Relaxed structures from a DFT study of the aqueous cleavage of the Si-N bond of Si(NH2)3-NHSiF3 (a cluster model of silicon nitride) by H3PO4; 3 further explicit waters

They can include metastable forms and fragments. Learned potentials proposed many of the starting structures.

The reactants' complex (3 F, 16 H, 4 N, 7 O, 1 P and 2 Si atoms, singlet), relaxed in B3LYP-D4 in a continuum of water:
33
pbc="F F F"
N 1.402 -1.78 -1.51
Si -0.121 -2.325 -0.653
N -0.942 -3.607 -1.368
N 0.467 -2.719 0.903
N -1.108 -0.927 -0.762
Si -2.766 -0.794 -0.804
F -3.522 -1.564 0.369
F -3.44 -1.367 -2.131
F -3.212 0.73 -0.703
O 2.465 2.719 0.049
P 1.628 1.392 0.282
O 2.504 0.223 -0.087
O 1.37 1.434 1.858
O 0.3 1.445 -0.445
O -0.212 -0.535 2.637
O 1.059 4.919 0.413
O -1.275 3.577 0
H 2.098 -2.531 -1.601
H 1.212 -1.44 -2.462
H -1.46 -3.517 -2.24
H -0.692 -4.574 -1.173
H -0.008 -3.463 1.416
H 1.474 -2.789 1.053
H -0.604 -0.013 -0.649
H 1.954 3.575 0.21
H 1.877 -0.976 -0.984
H 0.768 0.695 2.183
H -0.024 -0.824 3.543
H 0.025 -1.307 2.063
H 1.094 5.231 1.331
H 0.145 4.55 0.296
H -1.704 3.812 -0.836
H -0.754 2.753 -0.196

The products' complex (3 F, 16 H, 4 N, 7 O, 1 P and 2 Si atoms, singlet), relaxed in B3LYP-D4 in a continuum of water:
33
pbc="F F F"
N 1.18 -0.113 -2.522
Si 0.398 0.813 -1.118
N 0.622 2.485 -1.081
N 1.891 0.502 0.022
N -0.58 -1.1 2.652
Si -0.083 -2.397 1.755
F 0.253 -3.579 2.781
F -1.129 -3.038 0.738
F 1.262 -2.257 0.896
O -2.353 -1.367 -1.644
P -1.928 -0.09 -0.985
O -0.519 -0.272 -0.16
O -2.938 0.607 -0.122
O -1.17 0.897 -1.993
O -0.128 -2.616 -2.585
O 1.048 1.872 2.402
O -1.689 1.741 2.014
H 0.779 -1.085 -2.593
H 0.966 0.344 -3.416
H -0.631 -1.162 3.667
H 1.387 2.962 -0.615
H 1.693 0.946 0.946
H 2.061 -0.493 0.2
H 2.772 0.904 -0.318
H -1.005 -2.259 -2.29
H 0.071 1.881 2.274
H -0.898 -0.206 2.28
H 2.201 -0.207 -2.476
H -0.272 -2.938 -3.488
H -0.036 3.121 -1.521
H 1.315 2.801 2.342
H -2.201 1.371 1.251
H -2.338 1.932 2.706

An intermediate (3 F, 16 H, 4 N, 7 O, 1 P and 2 Si atoms, singlet), relaxed in B3LYP-D4 in a continuum of water:
33
pbc="F F F"
N 2.399 0.847 -0.649
Si 0.626 0.027 -0.61
N -1.08 -0.913 -0.496
N 1.382 -1.53 -1.544
N 0.199 0.746 -2.22
Si -0.569 2.21 -2.359
F -2.045 2.357 -1.752
F -0.808 2.507 -3.924
F 0.205 3.528 -1.876
O -1.995 0.912 1.559
P -0.777 1.812 1.452
O -0.063 1.506 0.069
O -0.999 3.28 1.611
O 0.321 1.339 2.535
O -0.342 -2.804 1.774
O -2.044 -1.224 3.167
O 1.093 -0.621 0.924
H 2.697 1.124 -1.589
H 2.39 1.704 -0.087
H -1.577 -0.939 -1.39
H -1.672 -0.392 0.176
H 1.765 -2.216 -0.886
H 0.693 -2.029 -2.118
H 2.147 -1.287 -2.184
H -0.989 -2.315 2.349
H -2.966 -1.519 3.198
H 0.425 0.267 -3.09
H 3.132 0.25 -0.253
H 0.121 -3.418 2.363
H -1.023 -1.873 -0.142
H -2.047 -0.412 2.588
H 0.755 0.517 2.17
H 0.647 -1.442 1.234

An intermediate (3 F, 16 H, 4 N, 7 O, 1 P and 2 Si atoms, singlet), relaxed in B3LYP-D4 in a continuum of water:
33
pbc="F F F"
N -1.917 -0.813 -0.067
Si -1.124 0.521 0.633
N -0.353 0.393 2.172
N -2.767 1.208 1.382
N -0.852 1.974 -0.312
Si 0.577 2.628 -0.87
F 0.333 4.157 -1.26
F 1.217 1.993 -2.185
F 1.766 2.636 0.19
O 2.902 -1.003 -0.909
P 1.967 -0.935 0.254
O 1.438 -2.408 0.541
O 2.392 -0.243 1.504
O 0.595 -0.148 -0.267
O -0.228 -2.391 2.615
O 2.46 -1.222 -3.536
O -0.022 -0.737 -2.649
H -2.884 -1.04 0.147
H 2.877 -0.47 -3.983
H 0.67 0.427 2.193
H -0.733 0.944 2.94
H -3.494 1.367 0.675
H -3.174 0.564 2.071
H -2.634 2.103 1.866
H -0.372 -1.405 2.595
H 0.352 -0.408 -1.255
H -1.66 2.583 -0.45
H -1.423 -1.609 -0.457
H 0.226 -2.565 3.454
H 2.715 -1.136 -2.579
H 0.839 -2.478 1.347
H -0.524 -1.565 -2.683
H 0.838 -0.923 -3.116

An intermediate (3 F, 16 H, 4 N, 7 O, 1 P and 2 Si atoms, singlet), relaxed in B3LYP-D4 in a continuum of water:
33
pbc="F F F"
N -1.421 -0.485 -0.497
Si -0.657 0.705 0.519
N -0.671 0.517 2.256
N -2.387 1.689 0.604
N 0.082 2.112 -0.229
Si 1.699 2.219 -0.631
F 1.959 3.697 -1.202
F 2.247 1.278 -1.798
F 2.766 2.089 0.552
O 2.63 -1.71 -0.548
P 1.743 -1.374 0.7
O 0.693 -2.561 0.747
O 2.571 -1.262 1.926
O 0.957 -0.08 0.355
O 1.551 -1.74 -2.891
O -1.097 -2.226 2.621
O -0.583 -0.09 -3.122
H -2.435 -0.577 -0.48
H -0.793 -2.479 3.506
H 0.242 0.531 2.708
H -1.315 1.078 2.811
H -2.752 1.919 -0.326
H -3.12 1.149 1.076
H -2.312 2.577 1.114
H 1.213 -2.621 -3.113
H -0.936 -0.141 -2.188
H -0.468 2.954 -0.399
H -1.008 -1.417 -0.48
H 2.164 -1.718 -1.458
H -1.045 -1.226 2.598
H 0.024 -2.517 1.508
H -0.314 0.834 -3.241
H 0.775 -1.125 -2.997

An intermediate (3 F, 16 H, 4 N, 7 O, 1 P and 2 Si atoms, singlet), relaxed in B3LYP-D4 in a continuum of water:
33
pbc="F F F"
N -0.063 -0.818 2.669
Si -0.753 -0.837 0.858
N -1.46 -2.367 1.105
N -1.513 0.707 1.069
N -1.355 -0.894 -1.094
Si -0.321 -1.816 -2.133
F 0.775 -0.908 -2.813
F 0.37 -3.064 -1.457
F -1.195 -2.42 -3.315
O 2.168 0.777 1.644
P 2.306 -0.362 0.522
O 2.894 0.216 -0.737
O 2.985 -1.531 1.155
O 0.78 -0.741 0.178
O 0.553 2.687 0.792
O 1.477 2.222 -1.788
O -1.139 1.619 -2.259
H -0.801 -0.761 3.379
H 0.481 -1.661 2.883
H -1.45 -2.843 2.003
H -2.075 -2.836 0.447
H -1.809 0.954 2.013
H -2.246 0.987 0.42
H -2.338 -1.189 -1.17
H -0.226 2.075 0.825
H 0.575 -0.027 2.824
H -1.333 0.101 -1.458
H 2.056 1.475 -1.464
H 1.643 1.584 1.344
H 2.033 2.787 -2.345
H -1.649 2.309 -1.809
H 0.823 2.698 -0.154
H -0.192 1.876 -2.134
